Relaxed point defects in Ag2CdGeS4 (Pna21)

Each is one defect in a periodic cell, named by the atoms that it adds and removes. Nearby atoms may have rearranged, and its site needn't be the most stable one. Unless it was free, the lattice is the bulk crystal's, which may come from another functional.

One S vacancy (Ag16Cd8Ge8S31), relaxed in r2SCAN:
63
Lattice="0 8.0412 -6.6386 0 8.0412 6.6386 13.8207 16.0823 0" pbc="T T T"
Ag 3.484 11.974 -6.091
Ag 5.929 14.04 -3.465
Cd 2.275 11.911 -3.355
Cd 9.108 16.174 -3.41
Ag 9.131 20.083 -3.43
Ag 2.302 7.831 -3.338
Ge 5.672 18.048 -3.27
Ag 12.845 22.127 -3.273
Ge 12.608 26.134 -3.337
S 0.913 9.91 -2.66
S 4.683 11.913 -2.571
S 4.684 16.16 -2.599
S 11.58 19.926 -2.632
S 11.593 24.285 -2.592
S 7.767 18.137 -2.508
S 8.193 22.143 -2.26
S 1.321 5.845 -2.169
S 1.288 13.97 -2.246
S 8.18 14.11 -2.235
Ag 0.778 1.347 -0.146
Ag 1.012 9.774 -0.088
Ag 8 10.062 -0.066
Ag 11.609 16.027 -0.092
Cd 4.774 16.058 -0.065
Cd 11.673 20.224 -0.088
Ag 11.819 23.852 -0.06
Cd 4.816 7.974 0.006
Ag 4.723 12.123 -0.033
Ge 1.284 13.882 -0.015
Ge 8.159 14.15 -0.005
Ge 8.164 22.154 -0.027
Cd 11.634 28.172 -0.018
Ge 1.624 5.659 0.085
Ag 7.771 18.202 0.064
S 2.366 7.74 0.656
S 2.256 12.005 0.682
S 9.175 12.278 0.693
S 9.146 16.029 0.707
S 9.215 20.3 0.671
S 6.061 21.955 0.66
S 9.263 23.979 0.677
S 6.085 14.082 0.833
S 2.341 15.703 0.761
S 13.268 21.963 0.809
S 13.019 30.149 0.779
S 5.704 10.069 1.134
S 12.542 18.113 1.074
S 5.355 18.295 1.059
S 12.55 26.068 1.064
Ag 2.267 7.947 3.145
Cd 2.28 11.924 3.228
Ag 9.196 20.159 3.19
Cd 9.14 16.162 3.271
Ge 5.635 18.079 3.296
Ag 12.765 22.124 3.302
Ge 12.606 26.117 3.291
Ag 5.801 13.856 3.436
S 7.754 18.182 3.99
S 11.561 24.272 4.017
S 0.883 9.912 4.052
S 4.706 16.215 4.062
S 11.596 19.928 4.065
S 4.605 11.758 4.263
